Relaxed crystal structures

Ca3Fe4V6O24 (P-1), relaxed in r2SCAN:
{"group": "P-1", "cell": {"a": 6.765, "b": 8.522, "c": 9.931, "alpha": 106.26, "beta": 105.93, "gamma": 104.74}, "sites": [["Ca", "1a", 0, 0, 0], ["Ca", "2i", 0.2975, 0.8128, 0.2962], ["Fe", "2i", 0.0442, 0.7067, 0.5265], ["Fe", "2i", 0.3745, 0.4563, 0.1029], ["V", "2i", 0.1152, 0.5957, 0.8355], ["V", "2i", 0.2054, 0.1596, 0.758], ["V", "2i", 0.3948, 0.2493, 0.3661], ["O", "2i", 0.0082, 0.2112, 0.6444], ["O", "2i", 0.076, 0.5534, 0.6446], ["O", "2i", 0.1245, 0.5181, 0.15], ["O", "2i", 0.1673, 0.8028, 0.9247], ["O", "2i", 0.1751, 0.9481, 0.6823], ["O", "2i", 0.2031, 0.2176, 0.9397], ["O", "2i", 0.2434, 0.314, 0.4662], ["O", "2i", 0.2383, 0.0414, 0.2425], ["O", "2i", 0.3352, 0.5398, 0.9256], ["O", "2i", 0.362, 0.7563, 0.5191], ["O", "2i", 0.4309, 0.3681, 0.2569], ["O", "2i", 0.4538, 0.2844, 0.7684]]}

Mg3Fe4V6O24 (P-1), relaxed in r2SCAN:
{"group": "P-1", "cell": {"a": 6.65, "b": 8.044, "c": 9.716, "alpha": 105.14, "beta": 106.02, "gamma": 102.04}, "sites": [["Mg", "1a", 0, 0, 0], ["Mg", "2i", 0.2779, 0.7957, 0.2901], ["Fe", "2i", 0.0475, 0.7134, 0.5172], ["Fe", "2i", 0.3807, 0.4544, 0.1107], ["V", "2i", 0.1003, 0.5917, 0.8324], ["V", "2i", 0.2246, 0.1563, 0.7735], ["V", "2i", 0.3959, 0.2272, 0.3706], ["O", "2i", 0.0125, 0.2155, 0.6661], ["O", "2i", 0.0697, 0.5526, 0.6418], ["O", "2i", 0.1317, 0.5348, 0.1524], ["O", "2i", 0.1213, 0.8025, 0.9149], ["O", "2i", 0.1846, 0.9382, 0.6909], ["O", "2i", 0.2189, 0.2001, 0.9584], ["O", "2i", 0.2329, 0.281, 0.4693], ["O", "2i", 0.2581, 0.0182, 0.2355], ["O", "2i", 0.3325, 0.5359, 0.9224], ["O", "2i", 0.359, 0.7688, 0.5], ["O", "2i", 0.4421, 0.375, 0.2776], ["O", "2i", 0.4728, 0.2684, 0.7716]]}

Fe2TiO5 (P-1), relaxed in r2SCAN:
{"group": "P-1", "cell": {"a": 5.956, "b": 7.636, "c": 8.494, "alpha": 74, "beta": 90.5, "gamma": 78.98}, "sites": [["Fe", "2i", 0.0441, 0.3243, 0.2983], ["Fe", "2i", 0.1368, 0.906, 0.3855], ["Fe", "2i", 0.3349, 0.1087, 0.0848], ["Fe", "2i", 0.4456, 0.717, 0.6948], ["Ti", "2i", 0.2096, 0.7005, 0.0649], ["Ti", "2i", 0.3124, 0.2955, 0.6659], ["O", "2i", 0.0424, 0.2907, 0.0589], ["O", "2i", 0.0636, 0.2812, 0.5492], ["O", "2i", 0.1349, 0.8849, 0.6309], ["O", "2i", 0.1657, 0.895, 0.1567], ["O", "2i", 0.2561, 0.5122, 0.7282], ["O", "2i", 0.2614, 0.489, 0.2402], ["O", "2i", 0.3196, 0.1186, 0.3182], ["O", "2i", 0.3739, 0.1086, 0.8577], ["O", "2i", 0.4418, 0.7213, 0.9276], ["O", "2i", 0.4445, 0.7303, 0.459]]}

Sr3Fe2TeO9 (P-3m1), relaxed in r2SCAN:
{"group": "P-3m1", "cell": {"a": 5.578, "c": 6.866}, "sites": [["Sr", "1a", 0, 0, 0], ["Sr", "2d", "1/3", "2/3", 0.3252], ["Fe", "2d", "1/3", "2/3", 0.8524], ["Te", "1b", 0, 0, 0.5], ["O", "3e", 0.5, 0, 0], ["O", "6i", 0.1626, 0.8374, 0.6611]]}

Sr3Fe2TeO9 (C2/m), relaxed in r2SCAN:
{"group": "C2/m", "cell": {"a": 9.649, "b": 5.571, "c": 13.758, "beta": 90.51}, "sites": [["Te", "2a", 0, 0, 0], ["Te", "2c", 0, 0, 0.5], ["Sr", "4i", 0.0011, 0, 0.2492], ["Sr", "4i", 0.3331, 0, 0.9122], ["Sr", "4i", 0.3335, 0, 0.4133], ["Fe", "4i", 0.3316, 0, 0.1764], ["Fe", "4i", 0.3347, 0, 0.6763], ["O", "4i", 0.1784, 0, 0.0641], ["O", "8j", 0.9359, 0.2434, 0.0883], ["O", "4i", 0.1458, 0, 0.5966], ["O", "8j", 0.9027, 0.2441, 0.5714], ["O", "4i", 0.4871, 0, 0.2631], ["O", "8j", 0.2362, 0.2495, 0.2432]]}
